Relaxed crystal structures

Ga11O15N (P1), relaxed in r2SCAN:
{"group": "P1", "cell": {"a": 5.799, "b": 5.888, "c": 8.178, "alpha": 89.82, "beta": 88.3, "gamma": 89.79}, "sites": [["Ga", "1a", 0, 0, 0], ["Ga", "1a", 0.0031, 0.5124, 0.0097], ["Ga", "1a", 0.2235, 0.2604, 0.265], ["Ga", "1a", 0.4579, 0.5108, 0.529], ["Ga", "1a", 0.4584, 0.9978, 0.528], ["Ga", "1a", 0.4789, 0.7591, 0.1445], ["Ga", "1a", 0.5001, 0.2485, 0.8815], ["Ga", "1a", 0.7308, 0.7517, 0.7646], ["Ga", "1a", 0.7352, 0.2613, 0.2641], ["Ga", "1a", 0.9576, 0.2548, 0.6477], ["Ga", "1a", 0.9806, 0.742, 0.3791], ["O", "1a", 0.22, 0.7603, 0.023], ["O", "1a", 0.2286, 0.248, 0.0151], ["O", "1a", 0.2348, 0.254, 0.5135], ["O", "1a", 0.2463, 0.7554, 0.4998], ["O", "1a", 0.4787, 0.0293, 0.2746], ["O", "1a", 0.4796, 0.4885, 0.2732], ["O", "1a", 0.4963, 0.9926, 0.7555], ["O", "1a", 0.4981, 0.5083, 0.7571], ["O", "1a", 0.7013, 0.2523, 0.5065], ["O", "1a", 0.7093, 0.753, 0.5185], ["O", "1a", 0.7468, 0.7575, 0.0095], ["O", "1a", 0.7498, 0.2424, 0.0222], ["O", "1a", 0.9631, 0.5088, 0.7776], ["O", "1a", 0.9632, 0.9948, 0.7703], ["O", "1a", 0.9795, 0.0164, 0.2553], ["N", "1a", 0.9797, 0.4801, 0.2496]]}

Ga2TiO5 (Cmcm), relaxed in r2SCAN:
{"group": "Cmcm", "cell": {"a": 3.618, "b": 9.808, "c": 9.999}, "sites": [["Ga", "8f", 0, 0.1375, 0.0577], ["Ti", "4c", 0, 0.8217, 0.25], ["O", "4c", 0, 0.2507, 0.25], ["O", "8f", 0, 0.0459, 0.6186], ["O", "8f", 0, 0.3076, 0.5751]]}

Ga4TiO8 (C2/m), relaxed in r2SCAN:
{"group": "C2/m", "cell": {"a": 12.233, "b": 3.023, "c": 9.495, "beta": 124.29}, "sites": [["Ga", "4i", 0.2402, 0, 0.6362], ["Ga", "4i", 0.4642, 0, 0.2876], ["Ti", "2a", 0, 0, 0], ["O", "4i", 0.1076, 0, 0.689], ["O", "4i", 0.1657, 0, 0.2202], ["O", "4i", 0.3547, 0, 0.5406], ["O", "4i", 0.4428, 0, 0.0794]]}
